Relaxed structures from a DFT study of SiClF adsorbed on Si-terminated TaSi2(10-12)

They can include metastable forms and reference structures, such as a clean host or a free molecule. Learned potentials proposed many of the starting structures, and made any amorphous part.

A slab (ClFSi61Ta27), relaxed in rev-vdW-DF2 with the first 45 atoms held:
90
Lattice="14.3049 0 0 -4.6427 10.6756 0 0 0 25" pbc="T T F"
Si 10.787 1.638 6
Si 6.519 2.264 6.038
Si -0.298 5.197 6
Si 9.74 5.822 6.038
Si 2.923 8.755 6
Si -1.344 9.381 6.038
Si 13.721 0.529 6.488
Si 2.636 4.087 6.488
Si 5.857 7.646 6.488
Ta 8.317 0.564 6.88
Si 4.068 1.101 6.86
Ta 11.538 4.123 6.88
Si 7.289 4.66 6.86
Ta 0.454 7.681 6.88
Si 10.509 8.218 6.86
Ta 0.257 3.004 7.31
Ta 3.478 6.563 7.31
Ta 6.698 10.121 7.31
Ta 1.67 0.107 7.74
Ta 4.891 3.665 7.74
Ta 8.112 7.224 7.74
Si 9.069 3.049 7.759
Si -2.015 6.607 7.759
Si 1.205 10.166 7.759
Si 12.182 1.921 8.132
Si 1.098 5.48 8.132
Si 4.319 9.038 8.132
Si 6.761 2.045 8.581
Si 2.493 2.671 8.62
Si 9.981 5.604 8.581
Si 5.714 6.229 8.62
Si -1.103 9.162 8.581
Si 8.935 9.788 8.62
Si 9.695 0.936 9.069
Si -1.389 4.494 9.069
Si 1.831 8.053 9.069
Si 0.042 1.508 9.442
Si 3.263 5.067 9.442
Si 6.483 8.625 9.442
Ta 4.291 0.971 9.461
Ta 7.512 4.53 9.461
Ta 10.733 8.088 9.461
Ta 10.536 3.411 9.891
Ta -0.548 6.97 9.891
Ta 2.672 10.528 9.891
Ta 11.948 0.511 10.298
Si 5.043 3.447 10.324
Ta 0.863 4.074 10.302
Si 8.271 7.012 10.313
Ta 4.094 7.626 10.297
Si -2.819 10.563 10.312
Si 8.186 2.325 10.695
Si 11.394 5.881 10.698
Si 0.314 9.442 10.694
Si 2.698 2.452 11.238
Si 12.776 3.083 11.172
Si 1.686 6.642 11.171
Si 4.903 10.201 11.172
Si 5.935 6.005 11.311
Si 9.146 9.579 11.259
Si 5.643 1.356 11.712
Si -2.212 8.484 11.713
Si 8.826 4.928 11.78
Ta 0.288 1.413 12.024
Ta 3.492 4.975 12.018
Ta 6.718 8.549 12.016
Si 10.427 1.908 12.184
Si -0.678 5.481 12.208
Si 2.529 9.039 12.192
Ta 3.326 0.232 12.391
Ta 6.543 3.745 12.447
Ta 9.78 7.351 12.388
Ta 7.912 0.906 12.837
Ta 11.124 4.473 12.845
Ta 0.049 8.037 12.839
Si 12.223 0.264 12.944
Si 1.132 3.831 12.947
Si 4.313 7.39 12.939
Si 4.112 2.671 13.249
Si -3.716 9.785 13.249
Si 7.404 6.396 13.313
Si 12.767 2.651 13.575
Si 8.918 3.237 13.61
Si 1.682 6.211 13.578
Si -2.208 6.872 13.61
Si 4.884 9.746 13.582
Si 1.01 10.424 13.621
Si 6.464 4.726 14.833
Cl 4.847 5.49 15.916
F 7.509 4.426 16.036

A slab (ClFSi61Ta27), relaxed in rev-vdW-DF2 with the first 45 atoms held:
90
Lattice="14.3049 0 0 -4.6427 10.6756 0 0 0 25" pbc="T T F"
Si 10.787 1.638 6
Si 6.519 2.264 6.038
Si -0.298 5.197 6
Si 9.74 5.822 6.038
Si 2.923 8.755 6
Si -1.344 9.381 6.038
Si 13.721 0.529 6.488
Si 2.636 4.087 6.488
Si 5.857 7.646 6.488
Ta 8.317 0.564 6.88
Si 4.068 1.101 6.86
Ta 11.538 4.123 6.88
Si 7.289 4.66 6.86
Ta 0.454 7.681 6.88
Si 10.509 8.218 6.86
Ta 0.257 3.004 7.31
Ta 3.478 6.563 7.31
Ta 6.698 10.121 7.31
Ta 1.67 0.107 7.74
Ta 4.891 3.665 7.74
Ta 8.112 7.224 7.74
Si 9.069 3.049 7.759
Si -2.015 6.607 7.759
Si 1.205 10.166 7.759
Si 12.182 1.921 8.132
Si 1.098 5.48 8.132
Si 4.319 9.038 8.132
Si 6.761 2.045 8.581
Si 2.493 2.671 8.62
Si 9.981 5.604 8.581
Si 5.714 6.229 8.62
Si -1.103 9.162 8.581
Si 8.935 9.788 8.62
Si 9.695 0.936 9.069
Si -1.389 4.494 9.069
Si 1.831 8.053 9.069
Si 0.042 1.508 9.442
Si 3.263 5.067 9.442
Si 6.483 8.625 9.442
Ta 4.291 0.971 9.461
Ta 7.512 4.53 9.461
Ta 10.733 8.088 9.461
Ta 10.536 3.411 9.891
Ta -0.548 6.97 9.891
Ta 2.672 10.528 9.891
Ta 11.947 0.517 10.304
Si 5.05 3.449 10.31
Ta 0.867 4.075 10.304
Si 8.261 6.999 10.306
Ta 4.085 7.635 10.3
Si -2.815 10.562 10.309
Si 8.175 2.327 10.696
Si 11.394 5.872 10.693
Si 0.316 9.455 10.697
Si 1.7 6.637 11.144
Si 12.776 3.081 11.178
Si 9.142 9.582 11.239
Si 4.915 10.201 11.172
Si 2.7 2.466 11.261
Si 5.922 6.024 11.262
Si 5.654 1.376 11.701
Si 8.867 4.923 11.719
Si -2.194 8.473 11.716
Ta 0.288 1.415 12.023
Ta 3.51 4.963 12.026
Ta 6.734 8.531 12.024
Si 10.401 1.917 12.207
Si -0.691 5.489 12.209
Si 2.538 9.048 12.201
Ta 3.325 0.242 12.38
Ta 6.546 3.796 12.383
Ta 9.756 7.36 12.373
Ta 7.908 0.91 12.842
Ta 11.129 4.457 12.839
Si 4.351 7.393 12.937
Ta 0.086 8.046 12.875
Si 12.217 0.255 12.951
Si 1.105 3.81 12.954
Si 4.153 2.666 13.24
Si 7.373 6.232 13.241
Si -3.729 9.806 13.218
Si 1.689 6.165 13.519
Si 12.735 2.613 13.58
Si 8.857 3.308 13.614
Si -2.318 6.821 13.602
Si 4.906 9.767 13.578
Si 1.003 10.47 13.622
Si -0.668 7.927 15.269
F -1.43 9.056 16.131
Cl -0.336 6.434 16.669

A slab (ClFSi61Ta27), relaxed in rev-vdW-DF2 with the first 45 atoms held:
90
Lattice="14.3049 0 0 -4.6427 10.6756 0 0 0 25" pbc="T T F"
Si 10.787 1.638 6
Si 6.519 2.264 6.038
Si -0.298 5.197 6
Si 9.74 5.822 6.038
Si 2.923 8.755 6
Si -1.344 9.381 6.038
Si 13.721 0.529 6.488
Si 2.636 4.087 6.488
Si 5.857 7.646 6.488
Ta 8.317 0.564 6.88
Si 4.068 1.101 6.86
Ta 11.538 4.123 6.88
Si 7.289 4.66 6.86
Ta 0.454 7.681 6.88
Si 10.509 8.218 6.86
Ta 0.257 3.004 7.31
Ta 3.478 6.563 7.31
Ta 6.698 10.121 7.31
Ta 1.67 0.107 7.74
Ta 4.891 3.665 7.74
Ta 8.112 7.224 7.74
Si 9.069 3.049 7.759
Si -2.015 6.607 7.759
Si 1.205 10.166 7.759
Si 12.182 1.921 8.132
Si 1.098 5.48 8.132
Si 4.319 9.038 8.132
Si 6.761 2.045 8.581
Si 2.493 2.671 8.62
Si 9.981 5.604 8.581
Si 5.714 6.229 8.62
Si -1.103 9.162 8.581
Si 8.935 9.788 8.62
Si 9.695 0.936 9.069
Si -1.389 4.494 9.069
Si 1.831 8.053 9.069
Si 0.042 1.508 9.442
Si 3.263 5.067 9.442
Si 6.483 8.625 9.442
Ta 4.291 0.971 9.461
Ta 7.512 4.53 9.461
Ta 10.733 8.088 9.461
Ta 10.536 3.411 9.891
Ta -0.548 6.97 9.891
Ta 2.672 10.528 9.891
Ta 11.949 0.51 10.305
Si 5.034 3.439 10.312
Ta 0.863 4.075 10.294
Si 8.27 7.002 10.311
Ta 4.084 7.636 10.303
Si -2.817 10.56 10.31
Si 8.175 2.307 10.736
Si 11.4 5.893 10.689
Si 0.309 9.449 10.695
Si 2.699 2.46 11.24
Si 12.784 3.077 11.162
Si 5.92 6.011 11.224
Si 1.693 6.637 11.168
Si 4.907 10.21 11.185
Si 9.149 9.576 11.254
Si 5.653 1.371 11.717
Si 8.871 4.917 11.727
Si -2.22 8.483 11.715
Ta 0.293 1.408 12.021
Ta 3.501 4.965 12.017
Ta 6.729 8.532 12.022
Si 10.425 1.907 12.204
Si -0.669 5.476 12.196
Si 2.564 9.01 12.191
Ta 3.32 0.241 12.393
Ta 6.533 3.807 12.433
Ta 9.767 7.349 12.393
Ta 11.17 4.491 12.816
Ta 0.044 8.007 12.826
Ta 7.911 0.897 12.921
Si 1.134 3.812 12.937
Si 12.236 0.265 12.951
Si 4.364 7.338 12.954
Si 7.35 6.275 13.207
Si 4.127 2.685 13.256
Si -3.727 9.787 13.253
Si 0.97 10.336 13.522
Si 12.785 2.655 13.563
Si 9.004 3.339 13.626
Si 1.655 6.175 13.571
Si -2.209 6.867 13.611
Si 4.911 9.715 13.571
Si 6.936 3.375 14.868
Cl 7.363 1.378 15.62
F 6.712 4.155 16.258

A slab (ClFSi61Ta27), relaxed in rev-vdW-DF2 with the first 45 atoms held:
90
Lattice="14.3049 0 0 -4.6427 10.6756 0 0 0 25" pbc="T T F"
Si 10.787 1.638 6
Si 6.519 2.264 6.038
Si -0.298 5.197 6
Si 9.74 5.822 6.038
Si 2.923 8.755 6
Si -1.344 9.381 6.038
Si 13.721 0.529 6.488
Si 2.636 4.087 6.488
Si 5.857 7.646 6.488
Ta 8.317 0.564 6.88
Si 4.068 1.101 6.86
Ta 11.538 4.123 6.88
Si 7.289 4.66 6.86
Ta 0.454 7.681 6.88
Si 10.509 8.218 6.86
Ta 0.257 3.004 7.31
Ta 3.478 6.563 7.31
Ta 6.698 10.121 7.31
Ta 1.67 0.107 7.74
Ta 4.891 3.665 7.74
Ta 8.112 7.224 7.74
Si 9.069 3.049 7.759
Si -2.015 6.607 7.759
Si 1.205 10.166 7.759
Si 12.182 1.921 8.132
Si 1.098 5.48 8.132
Si 4.319 9.038 8.132
Si 6.761 2.045 8.581
Si 2.493 2.671 8.62
Si 9.981 5.604 8.581
Si 5.714 6.229 8.62
Si -1.103 9.162 8.581
Si 8.935 9.788 8.62
Si 9.695 0.936 9.069
Si -1.389 4.494 9.069
Si 1.831 8.053 9.069
Si 0.042 1.508 9.442
Si 3.263 5.067 9.442
Si 6.483 8.625 9.442
Ta 4.291 0.971 9.461
Ta 7.512 4.53 9.461
Ta 10.733 8.088 9.461
Ta 10.536 3.411 9.891
Ta -0.548 6.97 9.891
Ta 2.672 10.528 9.891
Ta 11.945 0.516 10.301
Si 5.043 3.442 10.311
Ta 0.864 4.076 10.302
Si 8.269 7.004 10.312
Ta 4.084 7.63 10.304
Si -2.821 10.557 10.314
Si 8.185 2.331 10.689
Si 11.396 5.883 10.699
Si 0.317 9.445 10.701
Si 12.776 3.082 11.172
Si 5.931 6.012 11.232
Si 1.693 6.643 11.18
Si 4.915 10.229 11.23
Si 2.698 2.458 11.255
Si 9.148 9.581 11.261
Si 5.642 1.37 11.715
Si 8.877 4.932 11.698
Si -2.214 8.478 11.717
Ta 0.285 1.411 12.024
Ta 3.504 4.962 12.024
Ta 6.738 8.521 12.018
Si 10.399 1.932 12.212
Si -0.684 5.485 12.208
Si 2.557 9.039 12.214
Ta 3.321 0.234 12.388
Ta 6.547 3.798 12.379
Ta 9.766 7.353 12.388
Ta 11.13 4.475 12.85
Ta 0.053 8.029 12.843
Si 12.218 0.267 12.936
Ta 7.909 0.951 12.873
Si 1.123 3.817 12.943
Si 4.371 7.304 12.94
Si 4.144 2.662 13.242
Si 7.354 6.23 13.234
Si -3.71 9.782 13.247
Si 12.777 2.659 13.575
Si 8.854 3.348 13.631
Si 1.649 6.179 13.581
Si -2.221 6.873 13.623
Si 4.888 9.559 13.611
Si 0.991 10.423 13.589
Si 8.716 0.498 15.243
Cl 10.347 1.263 16.281
F 3.244 10.423 16.407

A slab (ClFSi61Ta27), relaxed in rev-vdW-DF2 with the first 45 atoms held:
90
Lattice="14.3049 0 0 -4.6427 10.6756 0 0 0 25" pbc="T T F"
Si 10.787 1.638 6
Si 6.519 2.264 6.038
Si -0.298 5.197 6
Si 9.74 5.822 6.038
Si 2.923 8.755 6
Si -1.344 9.381 6.038
Si 13.721 0.529 6.488
Si 2.636 4.087 6.488
Si 5.857 7.646 6.488
Ta 8.317 0.564 6.88
Si 4.068 1.101 6.86
Ta 11.538 4.123 6.88
Si 7.289 4.66 6.86
Ta 0.454 7.681 6.88
Si 10.509 8.218 6.86
Ta 0.257 3.004 7.31
Ta 3.478 6.563 7.31
Ta 6.698 10.121 7.31
Ta 1.67 0.107 7.74
Ta 4.891 3.665 7.74
Ta 8.112 7.224 7.74
Si 9.069 3.049 7.759
Si -2.015 6.607 7.759
Si 1.205 10.166 7.759
Si 12.182 1.921 8.132
Si 1.098 5.48 8.132
Si 4.319 9.038 8.132
Si 6.761 2.045 8.581
Si 2.493 2.671 8.62
Si 9.981 5.604 8.581
Si 5.714 6.229 8.62
Si -1.103 9.162 8.581
Si 8.935 9.788 8.62
Si 9.695 0.936 9.069
Si -1.389 4.494 9.069
Si 1.831 8.053 9.069
Si 0.042 1.508 9.442
Si 3.263 5.067 9.442
Si 6.483 8.625 9.442
Ta 4.291 0.971 9.461
Ta 7.512 4.53 9.461
Ta 10.733 8.088 9.461
Ta 10.536 3.411 9.891
Ta -0.548 6.97 9.891
Ta 2.672 10.528 9.891
Ta 11.947 0.516 10.302
Si 5.051 3.454 10.313
Ta 0.873 4.067 10.299
Si 8.266 7.005 10.312
Ta 4.085 7.628 10.298
Si -2.822 10.564 10.323
Si 8.173 2.321 10.698
Si 11.398 5.883 10.695
Si 0.325 9.442 10.693
Si 12.77 3.086 11.173
Si 1.683 6.642 11.17
Si 9.14 9.57 11.239
Si 4.913 10.2 11.172
Si 2.715 2.446 11.305
Si 5.926 6.021 11.26
Si 8.872 4.926 11.714
Si -2.22 8.472 11.711
Si 5.608 1.369 11.781
Ta 0.272 1.417 12.02
Ta 3.499 4.992 12.016
Ta 6.729 8.531 12.024
Si 10.405 1.923 12.208
Si -0.691 5.48 12.195
Si 2.561 9.028 12.183
Ta 3.325 0.185 12.438
Ta 6.56 3.792 12.388
Ta 9.768 7.349 12.391
Ta 7.903 0.913 12.845
Ta 11.133 4.479 12.839
Ta 0.049 8.024 12.836
Si 12.213 0.273 12.947
Si 1.1 3.835 12.942
Si 4.357 7.384 12.944
Si 7.368 6.227 13.249
Si -3.749 9.788 13.248
Si 4.179 2.834 13.307
Si 12.765 2.652 13.581
Si 8.876 3.313 13.61
Si 1.667 6.194 13.581
Si -2.209 6.867 13.622
Si 4.903 9.767 13.576
Si 1.05 10.355 13.617
Si 3.173 1.188 14.805
F 1.832 1.782 15.499
Cl 4.389 0.887 16.469

A slab (ClFSi61Ta27), relaxed in rev-vdW-DF2 with the first 45 atoms held:
90
Lattice="14.3049 0 0 -4.6427 10.6756 0 0 0 25" pbc="T T F"
Si 10.787 1.638 6
Si 6.519 2.264 6.038
Si -0.298 5.197 6
Si 9.74 5.822 6.038
Si 2.923 8.755 6
Si -1.344 9.381 6.038
Si 13.721 0.529 6.488
Si 2.636 4.087 6.488
Si 5.857 7.646 6.488
Ta 8.317 0.564 6.88
Si 4.068 1.101 6.86
Ta 11.538 4.123 6.88
Si 7.289 4.66 6.86
Ta 0.454 7.681 6.88
Si 10.509 8.218 6.86
Ta 0.257 3.004 7.31
Ta 3.478 6.563 7.31
Ta 6.698 10.121 7.31
Ta 1.67 0.107 7.74
Ta 4.891 3.665 7.74
Ta 8.112 7.224 7.74
Si 9.069 3.049 7.759
Si -2.015 6.607 7.759
Si 1.205 10.166 7.759
Si 12.182 1.921 8.132
Si 1.098 5.48 8.132
Si 4.319 9.038 8.132
Si 6.761 2.045 8.581
Si 2.493 2.671 8.62
Si 9.981 5.604 8.581
Si 5.714 6.229 8.62
Si -1.103 9.162 8.581
Si 8.935 9.788 8.62
Si 9.695 0.936 9.069
Si -1.389 4.494 9.069
Si 1.831 8.053 9.069
Si 0.042 1.508 9.442
Si 3.263 5.067 9.442
Si 6.483 8.625 9.442
Ta 4.291 0.971 9.461
Ta 7.512 4.53 9.461
Ta 10.733 8.088 9.461
Ta 10.536 3.411 9.891
Ta -0.548 6.97 9.891
Ta 2.672 10.528 9.891
Ta 11.951 0.517 10.304
Si 5.04 3.44 10.307
Ta 0.864 4.077 10.301
Si 8.27 7.003 10.309
Ta 4.083 7.635 10.304
Si -2.813 10.567 10.31
Si 8.174 2.313 10.694
Si 11.4 5.897 10.698
Si 0.311 9.444 10.697
Si 12.784 3.081 11.146
Si 5.92 6.021 11.235
Si 1.695 6.642 11.173
Si 4.913 10.199 11.177
Si 2.701 2.465 11.262
Si 9.141 9.583 11.26
Si 5.646 1.364 11.72
Si 8.889 4.915 11.719
Si -2.209 8.493 11.7
Ta 0.288 1.405 12.026
Ta 3.513 4.972 12.024
Ta 6.729 8.531 12.023
Si 10.392 1.931 12.207
Si -0.683 5.49 12.2
Si 2.537 9.034 12.207
Ta 3.325 0.238 12.383
Ta 6.537 3.801 12.374
Ta 9.766 7.359 12.381
Ta 7.91 0.9 12.841
Ta 0.044 8.027 12.842
Si 1.131 3.834 12.936
Ta 11.17 4.486 12.877
Si 12.189 0.248 12.954
Si 4.355 7.37 12.951
Si 4.152 2.674 13.241
Si 7.345 6.248 13.214
Si -3.711 9.783 13.239
Si 12.764 2.597 13.52
Si 8.77 3.264 13.607
Si 1.686 6.208 13.578
Si -2.219 6.913 13.622
Si 4.869 9.728 13.579
Si 0.993 10.424 13.614
Si 10.443 4.385 15.279
F 10.774 3.21 16.334
Cl 9.473 5.781 16.459
